Relaxed structures from a DFT study of Si on Al's site in ScAl7N8 (Cm)

They can include metastable forms and reference structures, such as a clean host or a free molecule. Learned potentials proposed many of the starting structures, and made any amorphous part.

A periodic cell (Al27N32Sc4Si, charge +1), relaxed in r2SCAN:
64
Lattice="-5.0116 6.3218 5.4805 5.0116 6.3218 -5.4805 -5.0257 6.3218 -5.484" pbc="T T T"
Al 0.008 11.031 -8.228
N -0.641 9.482 -7.421
Al -2.515 9.48 -7.31
Si -2.438 12.644 -7.307
N -0.645 12.645 -7.32
N -2.917 12.644 -5.601
N -2.943 6.323 -5.484
Al 0.02 6.323 -5.458
N 1.975 6.323 -5.474
Al -4.998 9.482 -5.46
N -3.042 9.479 -5.467
Sc -0.006 9.477 -5.484
N 2.067 9.468 -5.474
Al -4.998 15.807 -5.461
N -3.042 15.811 -5.466
Al -2.464 11.062 -4.555
Al -2.465 14.226 -4.555
N -0.577 7.81 -4.479
Al -2.469 7.885 -4.531
Al 2.555 7.896 -4.548
N -5.609 7.99 -4.501
N -5.606 10.977 -4.505
N -0.593 11.155 -4.505
N -5.607 14.312 -4.505
N -5.61 17.299 -4.502
N -3.101 4.736 -2.716
Al 0.016 4.776 -2.721
N 1.972 4.854 -2.666
N 1.974 7.79 -2.665
Al -5.003 7.936 -2.748
N -3.101 7.91 -2.716
Al 0.017 7.869 -2.719
Al -4.996 11.049 -2.741
N -3.084 11.057 -2.75
Al 0.024 11.082 -2.741
Al -4.996 14.24 -2.741
N -3.084 14.233 -2.75
N -0.642 6.323 -1.922
N -5.652 9.485 -1.941
Al -2.512 12.645 -1.854
N -0.628 12.645 -1.945
Al -2.443 3.158 -1.831
N -0.517 3.17 -1.832
Al -2.517 6.323 -1.838
Al -7.527 9.487 -1.829
Al -2.444 9.488 -1.831
N -0.518 9.476 -1.832
Al -7.46 12.645 -1.834
N -5.544 12.645 -1.828
Al -4.995 6.323 0.034
N -3.053 6.323 0.009
Sc -0.005 6.322 -0.005
Sc -5.019 9.491 -0.004
N -2.946 9.5 0.006
Al -2.466 4.725 0.939
Al -2.467 7.922 0.939
Al -2.457 11.071 0.932
N -5.605 7.812 0.976
Al -7.481 11.083 0.95
N -5.59 11.157 1
Al -4.988 7.886 2.74
N -3.078 4.741 2.751
N -3.078 7.905 2.751
Sc -5.002 6.323 5.467

A periodic cell (Al27N32Sc4Si, charge -1), relaxed in r2SCAN:
64
Lattice="-5.0116 6.3218 5.4805 5.0116 6.3218 -5.4805 -5.0257 6.3218 -5.484" pbc="T T T"
Sc -0.021 12.645 -10.939
Al 0.076 11.097 -8.184
Si -2.537 12.631 -7.451
N -0.648 9.514 -7.43
Al -2.539 9.521 -7.329
Al -2.535 15.766 -7.328
N -3.016 12.644 -5.612
Al 0.031 6.322 -5.474
N 1.984 6.322 -5.472
Al -4.981 9.464 -5.451
N -3.036 9.502 -5.492
Sc -0.003 9.518 -5.495
N 2.072 9.471 -5.472
N -3.035 15.787 -5.492
Al -4.979 15.825 -5.449
Al -2.459 7.913 -4.573
Al -2.479 11.104 -4.585
Al -2.479 14.185 -4.585
N -0.587 7.821 -4.55
Al 2.54 7.895 -4.506
N -5.608 7.989 -4.464
N -5.562 10.94 -4.488
N -0.587 11.183 -4.484
N -5.563 14.349 -4.488
N -5.61 17.301 -4.465
N -2.998 4.61 -2.794
N -2.989 8.04 -2.797
Al -0.124 4.761 -2.743
N 1.769 4.755 -2.731
Al -4.919 7.886 -2.71
Al -0.114 7.882 -2.743
N 1.783 7.879 -2.725
Al -4.978 11.034 -2.736
N -3.073 11.085 -2.746
Al 0.035 11.081 -2.725
N -3.076 14.204 -2.747
Al -4.98 14.258 -2.735
N -0.77 6.323 -1.963
N -5.655 9.456 -1.949
N -0.611 12.644 -1.923
Al -2.433 3.12 -1.835
N -0.536 3.13 -1.804
Al -2.73 6.324 -1.831
Al -2.426 9.527 -1.834
N -0.528 9.513 -1.805
Al -7.458 12.644 -1.831
N -5.543 12.645 -1.841
Al -2.496 12.645 -1.845
N -4.663 6.333 -1.725
Sc -0.12 6.323 -0.043
Sc -5.015 9.45 -0.013
N -2.938 9.495 0.008
N -7.973 12.645 -0.009
Al -4.814 6.324 0.096
N -2.853 6.322 0.183
Al -7.475 11.054 0.909
N -5.604 11.146 0.93
Al -2.408 4.694 0.985
N -5.599 7.785 0.996
Al -2.408 7.949 0.986
Al -2.473 11.071 0.975
N -3.067 4.732 2.776
Al -4.979 7.886 2.756
N -3.069 7.911 2.776

A periodic cell (Al27N32Sc4Si, atomic moments summing to 0.5 μB), relaxed in r2SCAN:
64
Lattice="-5.0116 6.3218 5.4805 5.0116 6.3218 -5.4805 -5.0257 6.3218 -5.484" pbc="T T T"
Al 0.016 11.014 -8.235
N -0.626 9.449 -7.448
Al -2.5 9.473 -7.314
Si -2.418 12.647 -7.334
N -0.62 12.645 -7.349
N -2.858 12.645 -5.651
N -2.952 6.324 -5.468
N 1.969 6.323 -5.471
Al -5.001 9.48 -5.465
N -3.039 9.485 -5.465
Sc -0.035 9.467 -5.498
N 2.033 9.462 -5.47
Al -5.001 15.812 -5.465
N -3.039 15.807 -5.464
Al 0.012 6.324 -5.439
Sc -5.01 12.646 -5.348
Al 2.552 7.9 -4.557
N -0.58 7.812 -4.459
Al -2.468 7.889 -4.52
N -5.611 7.985 -4.508
N -5.673 10.914 -4.512
Al -2.492 11.096 -4.546
N -0.606 11.154 -4.509
Al -2.492 14.194 -4.547
N -5.674 14.377 -4.512
N -5.612 17.307 -4.508
Al -4.996 7.955 -2.755
Al -4.959 11.127 -2.799
Al -4.959 14.164 -2.799
N -3.095 4.742 -2.709
Al 0.024 4.792 -2.697
N 1.986 4.85 -2.679
N 1.986 7.799 -2.68
N -3.095 7.905 -2.709
Al 0.024 7.856 -2.697
N -3.041 11.029 -2.716
Al 0.009 11.078 -2.745
N -3.041 14.262 -2.717
N -5.637 9.521 -1.968
N -0.622 6.324 -1.897
Al -2.517 12.646 -1.857
N -0.632 12.646 -1.948
Al -2.435 3.174 -1.811
N -0.511 3.175 -1.829
Al -2.491 6.324 -1.821
Al -7.511 9.496 -1.833
Al -2.435 9.474 -1.812
N -0.51 9.473 -1.829
Al -7.467 12.645 -1.821
N -5.569 12.645 -1.78
Al -5.018 6.324 0.027
N -3.078 6.324 0.013
Sc -5.046 9.502 -0.017
N -2.979 9.508 0.01
Al -2.499 4.718 0.939
Al -2.499 7.93 0.94
Al -2.46 11.069 0.924
N -5.617 7.815 0.972
Al -7.48 11.081 0.961
N -5.592 11.157 1.021
Al -5.003 7.891 2.736
N -3.096 4.745 2.759
N -3.096 7.902 2.759
Sc -5.004 6.324 5.463

A periodic cell (Al27N32Sc4Si, charge +1), relaxed in r2SCAN:
64
Lattice="-5.0116 6.3218 5.4805 5.0116 6.3218 -5.4805 -5.0257 6.3218 -5.484" pbc="T T T"
Al 0.019 11.049 -8.227
N -0.633 9.493 -7.414
Al -2.522 9.484 -7.325
Al -2.442 12.642 -7.308
N -0.525 12.642 -7.31
Al -2.522 15.8 -7.325
Sc -5.013 6.32 -5.483
N -2.956 6.32 -5.482
N 1.852 6.321 -5.463
Al -4.995 9.487 -5.457
N -3.029 9.476 -5.463
Sc -0.012 9.49 -5.486
N 2.056 9.49 -5.488
N -2.958 12.642 -5.486
Al -4.995 15.797 -5.458
N -3.029 15.809 -5.462
Si 0.034 6.318 -5.447
N -0.55 7.721 -4.556
Al -2.476 7.878 -4.549
Al 2.532 7.933 -4.533
N -5.628 7.987 -4.511
N -5.604 10.979 -4.476
Al -2.472 11.08 -4.537
N -0.587 11.152 -4.487
Al -2.472 14.204 -4.537
N -5.604 14.306 -4.476
N -5.628 17.296 -4.511
N -3.075 4.726 -2.744
Al 0.035 4.774 -2.737
N 1.934 4.755 -2.728
Al -4.992 7.914 -2.747
N -3.075 7.914 -2.744
Al 0.035 7.867 -2.737
N 1.934 7.885 -2.729
Al -4.982 11.026 -2.719
N -3.085 11.047 -2.722
Al 0.026 11.084 -2.726
N -3.085 14.237 -2.721
Al -4.982 14.258 -2.72
N -0.636 6.32 -1.95
N -5.645 9.47 -1.933
Al -2.53 12.642 -1.854
N -0.65 12.642 -1.918
Al -2.44 3.166 -1.833
N -0.521 3.175 -1.841
Al -2.52 6.32 -1.847
Al -2.441 9.475 -1.833
N -0.521 9.466 -1.842
Al -7.468 12.642 -1.813
N -5.512 12.642 -1.703
Al -4.984 6.32 0.025
N -3.029 6.32 0.012
Sc -0.007 6.321 -0.006
Sc -5.024 9.473 -0.006
N -2.956 9.472 -0.007
Al -2.465 4.732 0.948
Al -2.465 7.908 0.948
Al -2.48 11.03 0.947
Al -7.487 11.085 0.932
N -5.562 11.24 0.926
N -5.598 7.81 0.993
N -3.068 4.761 2.766
Al -4.985 7.878 2.754
N -3.068 7.879 2.766

A periodic cell (Al27N32Sc4Si, charge -1), relaxed in r2SCAN:
64
Lattice="-5.0116 6.3218 5.4805 5.0116 6.3218 -5.4805 -5.0257 6.3218 -5.484" pbc="T T T"
Al -0.036 11.039 -8.194
N -0.664 9.473 -7.395
Al -2.543 9.497 -7.349
Al -2.466 12.651 -7.336
N -0.559 12.656 -7.312
Al -2.534 15.802 -7.302
Sc 4.782 6.362 -5.491
N 2.58 6.473 -5.519
Sc -0.026 9.391 -5.474
N -3.005 9.482 -5.472
N 2.049 9.505 -5.462
N -2.938 12.642 -5.494
Sc -5.01 12.65 -5.471
N -3.142 15.768 -5.488
Al -4.953 9.519 -5.428
N -0.575 7.595 -4.568
Al -2.529 7.816 -4.566
Al -2.472 14.236 -4.559
Al 2.656 7.993 -4.519
N -5.601 11.006 -4.46
Al -2.454 11.077 -4.546
N -0.575 11.118 -4.539
N -5.624 14.283 -4.466
N -5.599 17.253 -4.477
N -5.512 8.107 -4.417
N 1.879 4.768 -2.766
Al 0.027 7.829 -2.771
Al 0.054 11.059 -2.778
N -3.171 4.718 -2.651
Al -0.053 4.755 -2.724
Al -4.966 7.948 -2.686
N -3.059 7.907 -2.724
N 1.934 7.898 -2.742
Al -4.992 11.064 -2.672
N -3.074 11.069 -2.732
Al -5.019 14.231 -2.704
N -3.1 14.238 -2.736
N -0.551 12.633 -2.062
N -0.649 6.318 -1.91
N -5.655 9.497 -1.881
N -0.527 9.454 -1.89
Al -2.426 12.669 -1.878
Al -2.469 3.157 -1.806
N -0.541 3.153 -1.795
Al -2.537 6.311 -1.826
Al -2.433 9.482 -1.847
Al -7.569 12.651 -1.805
N -5.642 12.653 -1.745
Al -5.009 6.34 0.021
N -3.055 6.329 0.025
N -2.878 9.466 -0.026
Al -0.045 9.456 0.015
Sc -4.972 9.647 0.03
N -8.122 12.635 -0.016
Si -5.118 12.339 0.065
Al -2.53 11.137 0.847
Al -2.466 4.746 0.946
N -5.598 7.869 0.945
Al -2.473 7.916 0.939
Al -7.766 11.056 0.963
N -5.952 11.134 1.101
N -3.065 4.74 2.748
Al -4.981 7.903 2.706
N -3.089 7.912 2.739

A periodic cell (Al27N32Sc4Si, charge -3), relaxed in r2SCAN:
64
Lattice="-5.0116 6.3218 5.4805 5.0116 6.3218 -5.4805 -5.0257 6.3218 -5.484" pbc="T T T"
Al 0.032 11.051 -8.171
N -0.676 9.501 -7.446
Al -2.534 9.477 -7.333
Al -2.475 12.637 -7.259
N -0.559 12.625 -7.285
Al -2.535 15.805 -7.333
Sc -0.032 9.209 -5.479
Al -4.986 9.4 -5.512
N 2.064 9.422 -5.47
N -3.067 9.453 -5.508
Al -4.92 15.911 -5.456
N -2.975 15.873 -5.456
N -2.998 12.641 -5.447
Sc -5.116 12.614 -5.169
Al -2.447 11.033 -4.587
N -0.567 11.111 -4.593
Al -2.466 14.227 -4.559
N -5.57 14.512 -4.571
N -5.575 7.912 -4.51
Al -2.516 7.897 -4.493
Al 2.568 7.881 -4.515
N -5.601 10.753 -4.533
N -5.541 17.354 -4.452
N -0.79 8.074 -4.118
N -5.899 12.648 -2.866
N -3.034 11.009 -2.786
Al -0.023 11.05 -2.815
Al -5.037 14.26 -2.761
N -3.059 4.745 -2.705
Al 0.032 4.826 -2.656
N 1.939 4.764 -2.704
Al -5.023 7.877 -2.725
N -3.147 7.885 -2.653
N 1.925 7.867 -2.692
Al -5 11.037 -2.665
N -3.092 14.233 -2.742
Al 0.011 7.906 -2.559
N -5.705 9.41 -1.983
Al -7.497 12.655 -1.99
N -0.641 12.656 -2.036
N -0.555 3.156 -1.866
Al -2.517 12.61 -1.88
Al -2.458 3.144 -1.811
Al -2.479 6.328 -1.779
Al -2.428 9.475 -1.816
N -0.599 6.326 -1.739
N -0.518 9.566 -1.737
Si -4.763 12.393 -0.275
Sc -5.02 9.659 -0.077
Sc -0.006 12.621 -0.085
N -7.941 12.672 -0.089
Al -4.972 6.317 0.026
N -2.946 9.488 0.013
N -2.843 12.587 0.045
N -3.011 6.309 0.057
N -5.604 7.859 0.911
Al -7.433 11.17 0.945
Al -2.429 4.676 0.978
Al -2.408 7.928 0.969
Al -2.397 11.01 0.977
N -5.562 11.337 1.073
N -3.16 4.696 2.74
Al -5.026 7.917 2.665
N -3.158 7.951 2.724

A periodic cell (Al27N32Sc4Si, charge -2, atomic moments summing to 0.4 μB), relaxed in r2SCAN:
64
Lattice="-5.0116 6.3218 5.4805 5.0116 6.3218 -5.4805 -5.0257 6.3218 -5.484" pbc="T T T"
Al 0.023 11.073 -8.215
N -0.663 9.534 -7.462
Al -2.521 9.477 -7.331
Al -2.462 12.641 -7.251
N -0.539 12.642 -7.291
Al -2.521 15.806 -7.33
Si 0.078 6.32 -5.466
Sc -0.027 9.307 -5.522
Al -4.95 9.376 -5.508
N -2.994 9.421 -5.468
N 2.042 9.447 -5.47
Al -4.949 15.908 -5.508
N -2.992 15.863 -5.467
N 2.008 6.321 -5.387
N -2.999 12.641 -5.439
Sc -5.123 12.642 -5.179
N -5.594 10.746 -4.581
Al -2.475 11.056 -4.553
N -0.591 11.106 -4.564
Al -2.475 14.226 -4.553
N -5.593 14.538 -4.581
Al -2.431 7.838 -4.518
N -5.576 7.908 -4.508
Al 2.571 7.91 -4.499
N -5.575 17.376 -4.508
N -0.566 7.698 -4.338
N -5.867 12.642 -2.925
Al -5.032 11.013 -2.769
Al -0.017 11.066 -2.798
Al -5.031 14.272 -2.77
N -3.074 4.747 -2.707
N 1.941 4.765 -2.683
Al -4.987 7.889 -2.735
N -3.073 7.894 -2.706
N 1.942 7.874 -2.682
N -3.094 11.036 -2.741
N -3.092 14.249 -2.741
Al 0.036 4.788 -2.606
Al 0.037 7.852 -2.604
N -5.675 9.428 -1.981
Al -7.428 12.642 -1.982
N -0.684 12.642 -2.001
Al -2.456 3.15 -1.81
N -0.544 3.127 -1.837
Al -2.477 6.32 -1.781
N -0.604 6.32 -1.751
Al -2.455 9.492 -1.81
N -0.544 9.513 -1.836
Al -2.581 12.642 -1.829
N -7.894 12.643 -0.083
Al -4.976 6.321 0.026
N -2.969 9.515 0.011
Sc -5.038 9.657 -0.043
N -3.021 6.32 0.051
N -5.602 7.858 0.916
Al -2.425 4.698 0.973
Al -2.424 7.942 0.972
Al -7.443 11.126 0.962
Al -2.441 11.053 0.98
N -5.578 11.263 1.141
N -3.15 4.703 2.747
Al -5.028 7.896 2.683
N -3.149 7.937 2.746
Sc -4.962 6.321 5.391

A periodic cell (Al27N32Sc4Si, atomic moments summing to 0.5 μB), relaxed in r2SCAN:
64
Lattice="-5.0116 6.3218 5.4805 5.0116 6.3218 -5.4805 -5.0257 6.3218 -5.484" pbc="T T T"
Al 0 11.054 -8.218
N -0.654 9.504 -7.415
Al -2.538 9.484 -7.326
Al -2.458 12.647 -7.312
N -0.544 12.642 -7.313
Al -2.553 15.797 -7.325
N 1.893 6.338 -5.46
N -3.03 9.468 -5.46
Sc -0.029 9.453 -5.484
N 2.043 9.496 -5.473
Sc -5.033 12.637 -5.455
N -2.957 12.648 -5.486
Al -5.025 15.797 -5.47
N -3.07 15.812 -5.465
Al -5 9.494 -5.425
N -0.542 7.654 -4.589
Al -2.465 7.849 -4.558
Al 2.522 7.937 -4.526
N -5.636 7.99 -4.506
Al -2.472 11.079 -4.547
N -0.588 11.148 -4.51
Al -2.465 14.224 -4.545
N -5.618 14.313 -4.479
N -5.634 17.297 -4.506
N -5.601 10.979 -4.427
Al 0.014 7.841 -2.764
N -3.107 4.728 -2.717
Al 0.006 4.771 -2.704
N 1.914 4.755 -2.732
Al -5.005 7.908 -2.747
N -3.08 7.908 -2.748
N 1.908 7.88 -2.729
N -3.068 11.05 -2.743
Al 0.01 11.085 -2.745
N -3.095 14.246 -2.722
Al -5.001 14.275 -2.727
Al -4.977 11.034 -2.617
N -5.702 9.433 -1.968
N -0.647 6.325 -1.91
N -0.53 9.46 -1.866
Al -2.536 12.641 -1.86
N -0.657 12.65 -1.943
Al -2.455 3.169 -1.816
N -0.538 3.172 -1.806
Al -2.53 6.322 -1.831
Al -2.447 9.479 -1.836
Al -7.501 12.657 -1.818
N -5.575 12.709 -1.747
Sc -5.007 9.598 -0.064
Al -4.999 6.342 0.028
N -3.042 6.318 0.023
N -2.917 9.46 -0.009
Si -4.958 12.482 -0.031
N -8.013 12.634 -0.006
Sc -0.026 12.647 -0.011
Al -2.48 7.909 0.946
Al -2.49 11.031 0.933
Al -2.466 4.733 0.961
N -5.6 7.847 0.975
Al -7.538 11.082 0.951
N -5.662 11.244 1.032
Al -5.006 7.9 2.732
N -3.092 4.766 2.766
N -3.096 7.894 2.758

A periodic cell (Al27N32Sc4Si, charge +1), relaxed in r2SCAN:
64
Lattice="-5.0116 6.3218 5.4805 5.0116 6.3218 -5.4805 -5.0257 6.3218 -5.484" pbc="T T T"
Al 0.028 11.049 -8.236
N -0.633 9.505 -7.414
N -0.506 12.753 -7.371
Al -2.521 9.487 -7.323
Al -2.463 12.66 -7.32
Al -2.529 15.791 -7.334
N 1.995 6.331 -5.459
N -3.043 9.483 -5.462
Sc 0.001 9.48 -5.48
N 2.082 9.472 -5.473
N -2.941 12.648 -5.497
Al -4.989 15.801 -5.466
N -3.023 15.807 -5.48
Al 0.029 6.324 -5.445
Al -4.985 9.493 -5.444
Al -2.487 7.886 -4.556
N -0.613 7.81 -4.488
Al 2.541 7.916 -4.52
N -5.607 10.972 -4.491
Al -2.464 11.082 -4.545
N -0.579 11.168 -4.517
Al -2.47 14.213 -4.536
N -5.602 14.318 -4.495
N -5.604 17.293 -4.507
N -5.573 7.992 -4.389
N -3.085 4.726 -2.724
Al 0.024 4.762 -2.724
N 1.942 4.765 -2.719
Si -4.985 7.929 -2.743
N -3.193 7.917 -2.727
Al 0.019 7.883 -2.736
N 1.921 7.891 -2.726
Al -4.982 11.043 -2.745
N -3.081 11.05 -2.731
Al 0.028 11.082 -2.744
Al -4.994 14.246 -2.731
N -3.085 14.239 -2.727
N -5.611 9.387 -1.991
N -0.651 6.331 -1.938
N -0.627 12.642 -1.939
Al -2.438 3.155 -1.824
N -0.518 3.153 -1.804
Al -2.527 6.309 -1.834
Al -2.452 9.499 -1.819
N -0.541 9.478 -1.835
Al -7.46 12.64 -1.827
N -5.539 12.625 -1.817
Al -2.514 12.648 -1.845
Al -4.976 6.347 0.031
N -3.035 6.325 0.015
Sc 0.001 6.325 -0.002
Sc -5.027 9.482 0.001
N -2.959 9.483 0
N -7.983 12.64 -0.003
Sc -0.013 12.64 -0.004
Al -2.464 4.728 0.945
Al -2.46 7.92 0.948
Al -2.466 11.049 0.945
Al -7.483 11.079 0.943
N -5.596 7.823 0.992
N -5.597 11.152 0.991
N -3.066 4.744 2.76
Al -4.975 7.884 2.752
N -3.066 7.888 2.76

A periodic cell (Al27N32Sc4Si, charge -1), relaxed in r2SCAN:
64
Lattice="-5.0116 6.3218 5.4805 5.0116 6.3218 -5.4805 -5.0257 6.3218 -5.484" pbc="T T T"
Al 0.013 11.006 -8.257
N -0.648 9.479 -7.416
N -0.614 12.568 -7.444
Al -2.532 9.491 -7.323
Al -2.495 12.63 -7.333
Al -2.568 15.83 -7.338
N -3.028 9.504 -5.461
Sc -0.003 9.539 -5.479
N -2.989 12.667 -5.5
Al -5.01 15.81 -5.486
N -3.065 15.809 -5.478
Al 0.027 6.315 -5.445
N 1.998 6.344 -5.437
Sc -5.035 6.357 -5.402
Al -4.98 9.478 -5.367
N 2.085 9.477 -5.449
Al -2.472 7.897 -4.568
Al -2.449 11.124 -4.554
N -0.591 7.833 -4.523
Al 2.59 7.93 -4.473
N -5.6 10.999 -4.498
N -0.569 11.254 -4.545
Al -2.505 14.223 -4.519
N -5.598 14.328 -4.493
N -5.608 17.28 -4.523
N -5.541 8.005 -4.279
Al 0.004 4.734 -2.756
N -3.087 7.917 -2.767
Al 0.012 7.894 -2.763
Al -4.994 11.082 -2.751
Al 0.005 11.134 -2.764
N -3.082 4.718 -2.728
N 1.902 4.739 -2.733
N 1.903 7.896 -2.709
N -3.077 11.067 -2.726
Al -5.003 14.244 -2.725
N -3.105 14.245 -2.696
Si -4.91 7.932 -2.352
N -0.635 6.326 -1.979
N -5.729 9.551 -2.037
N -0.532 9.496 -1.864
N -0.628 12.655 -1.873
Al -2.437 3.158 -1.799
N -0.524 3.157 -1.753
Al -2.508 6.322 -1.85
Al -2.444 9.49 -1.822
Al -7.472 12.647 -1.827
N -5.551 12.654 -1.822
Al -2.509 12.658 -1.816
Al -4.952 6.541 -0.107
Sc -5.003 9.347 -0.095
N -2.968 6.317 0.01
Sc -0.039 6.334 -0.026
N -2.905 9.504 0.001
N -7.975 12.645 -0.006
Al -2.46 7.928 0.934
Al -7.463 11.068 0.926
Al -2.47 11.051 0.946
Al -2.459 4.742 0.951
N -5.594 11.136 0.965
N -5.675 7.833 1.098
N -3.106 4.782 2.747
Al -4.998 7.894 2.79
N -3.081 7.895 2.758

A periodic cell (Al27N32Sc4Si, charge -3), relaxed in r2SCAN:
64
Lattice="-5.0116 6.3218 5.4805 5.0116 6.3218 -5.4805 -5.0257 6.3218 -5.484" pbc="T T T"
Al -0.035 11.05 -8.238
N -0.608 9.299 -7.554
Al -2.44 9.533 -7.363
Al -2.373 12.545 -7.258
N -0.879 11.618 -6.707
Sc -0.122 9.73 -5.607
N -2.92 6.346 -5.464
Al 0.024 6.338 -5.479
N -2.998 9.54 -5.49
N 1.997 9.528 -5.482
Al -4.961 9.565 -5.473
Al -4.991 15.76 -5.46
N -3.026 15.796 -5.477
N 1.976 6.344 -5.446
N -3.037 12.707 -5.446
Sc -5.003 6.37 -5.158
Al -2.421 7.945 -4.583
N -0.545 7.89 -4.566
Al -2.381 11.164 -4.562
Al 2.532 7.973 -4.532
N -5.632 8.188 -4.47
N -5.617 11.044 -4.533
Al -2.473 14.213 -4.503
N -5.61 14.26 -4.537
N -5.67 17.187 -4.535
N -0.547 11.224 -4.247
N -3.08 4.707 -2.755
Al -0.01 4.74 -2.815
N 1.869 4.738 -2.778
Al 0.044 7.899 -2.798
N -3.068 7.992 -2.792
Al -4.965 11.077 -2.789
Al -4.956 14.139 -2.783
Si -4.968 7.808 -2.673
N 1.962 7.853 -2.705
N -3.057 11.09 -2.722
N -3.06 14.214 -2.698
Al 0.062 11.116 -2.576
N -0.682 6.332 -2.062
N -5.646 9.532 -2.093
Al -2.577 6.344 -1.896
Al -7.499 9.47 -1.869
Al -2.47 3.166 -1.809
N -0.544 3.196 -1.81
N -0.505 9.448 -1.806
Al -2.426 9.513 -1.844
N -5.54 12.61 -1.84
Al -7.451 12.658 -1.812
Al -2.447 12.651 -1.794
N -0.57 12.672 -1.723
Sc -5.036 9.283 -0.159
Sc -0.045 6.326 -0.114
N -3.017 6.326 -0.005
Al -5.038 6.383 0.009
N -2.966 9.462 -0.036
Al -2.49 4.748 0.948
Al -2.471 7.909 0.935
Al -2.506 11.03 0.917
Al -7.448 11.068 0.92
N -5.579 11.099 0.889
N -5.642 7.803 1.135
N -3.052 4.766 2.793
Al -4.982 7.878 2.844
N -3.077 7.891 2.761

A periodic cell (Al27N32Sc4Si, charge -3, atomic moments summing to 0.8 μB), relaxed in r2SCAN:
64
Lattice="-5.0116 6.3218 5.4805 5.0116 6.3218 -5.4805 -5.0257 6.3218 -5.484" pbc="T T T"
Al 0.005 10.954 -8.206
N -0.612 9.258 -7.55
Al -2.442 9.548 -7.357
Al -2.508 15.78 -7.357
Al -2.225 12.642 -7.316
N -0.802 11.576 -6.688
Sc -0.112 9.707 -5.599
N -2.939 6.346 -5.47
Al 0.027 6.346 -5.479
N 1.984 6.345 -5.453
N -3.008 9.545 -5.497
N 2.014 9.526 -5.496
Al -4.956 9.554 -5.475
N -2.993 12.708 -5.478
Al -4.986 15.764 -5.45
N -3.018 15.801 -5.477
Al 0.013 12.617 -5.403
Sc -5.025 6.359 -5.204
N -0.584 7.88 -4.58
Al -2.451 7.951 -4.579
Al -2.386 11.159 -4.572
Al 2.509 7.974 -4.513
N -5.63 8.164 -4.466
N -5.603 11.034 -4.534
N -5.594 14.248 -4.548
Al -2.462 14.206 -4.525
N -5.65 17.198 -4.496
N -0.557 11.193 -4.223
N -3.07 4.69 -2.763
Al 0.004 4.773 -2.801
N 1.889 4.77 -2.762
Al -0.027 7.923 -2.8
N -3.105 8.028 -2.798
Al -4.964 11.058 -2.786
Al -4.947 14.113 -2.793
Si -5.082 7.815 -2.686
N 1.841 7.935 -2.744
N -3.066 11.099 -2.728
N -3.047 14.209 -2.714
Al 0.069 11.104 -2.563
N -0.735 6.341 -2.056
N -5.637 9.499 -2.065
Al -2.651 6.365 -1.9
Al -2.452 3.162 -1.817
N -0.531 3.196 -1.819
Al -2.445 9.525 -1.843
N -0.536 9.474 -1.774
N -5.538 12.592 -1.841
Al -7.451 12.665 -1.812
Al -2.449 12.65 -1.804
N -0.568 12.681 -1.743
Sc -0.005 6.322 -0.14
Sc -5.035 9.333 -0.108
N -3.02 6.325 0.019
N -2.966 9.473 -0.017
Al -2.472 4.743 0.947
Al -2.458 7.91 0.938
Al -2.496 11.042 0.942
Al -7.453 11.078 0.92
N -5.577 11.116 0.899
N -5.616 7.79 1.092
N -3.043 4.773 2.794
Al -4.97 7.884 2.824
N -3.072 7.9 2.759

A periodic cell (Al27N32Sc4Si, charge -2, atomic moments summing to 0.4 μB), relaxed in r2SCAN:
64
Lattice="-5.0116 6.3218 5.4805 5.0116 6.3218 -5.4805 -5.0257 6.3218 -5.484" pbc="T T T"
Al -0.021 10.961 -8.219
N -0.624 9.279 -7.541
Al -2.461 9.514 -7.363
Al -2.362 12.542 -7.255
N -0.827 11.66 -6.735
Sc -0.121 9.713 -5.599
N -2.929 6.35 -5.468
Al 0.031 6.346 -5.475
N -3.002 9.537 -5.492
N 2.003 9.525 -5.486
Al -4.958 9.569 -5.487
Al -4.988 15.767 -5.451
N -3.019 15.801 -5.476
N 1.987 6.346 -5.446
Al -0.007 12.635 -5.405
N -3.026 12.697 -5.448
Sc -5.009 6.365 -5.234
Al -2.421 7.946 -4.583
N -0.546 7.889 -4.558
Al 2.522 7.971 -4.532
N -5.618 8.173 -4.478
N -5.617 11.033 -4.53
Al -2.402 11.151 -4.547
Al -2.477 14.21 -4.512
N -5.608 14.264 -4.536
N -5.653 17.214 -4.511
N -0.564 11.201 -4.242
N -3.094 4.716 -2.758
N 1.877 4.74 -2.77
Al -0.005 4.754 -2.804
Al 0.041 7.9 -2.787
N -3.088 8.005 -2.795
Al -4.966 11.077 -2.787
Al -4.956 14.129 -2.783
Si -4.979 7.914 -2.74
N 1.962 7.853 -2.704
N -3.065 11.087 -2.717
N -3.057 14.216 -2.705
Al 0.065 11.102 -2.579
N -0.695 6.336 -2.05
N -5.631 9.515 -2.071
Al -2.59 6.35 -1.891
Al -7.508 9.466 -1.865
Al -2.468 3.169 -1.815
N -0.545 3.192 -1.823
Al -2.424 9.519 -1.839
N -0.506 9.453 -1.792
N -5.539 12.602 -1.835
Al -7.451 12.657 -1.815
Al -2.457 12.651 -1.802
N -0.575 12.673 -1.752
Sc -0.038 6.328 -0.111
Sc -5.033 9.346 -0.106
N -3.035 6.331 -0.001
N -2.963 9.468 -0.027
Al -2.485 4.745 0.945
Al -2.469 7.911 0.938
Al -2.5 11.036 0.927
Al -7.456 11.078 0.921
N -5.582 11.116 0.901
N -5.631 7.798 1.085
N -3.047 4.76 2.791
Al -4.985 7.88 2.817
N -3.084 7.885 2.754
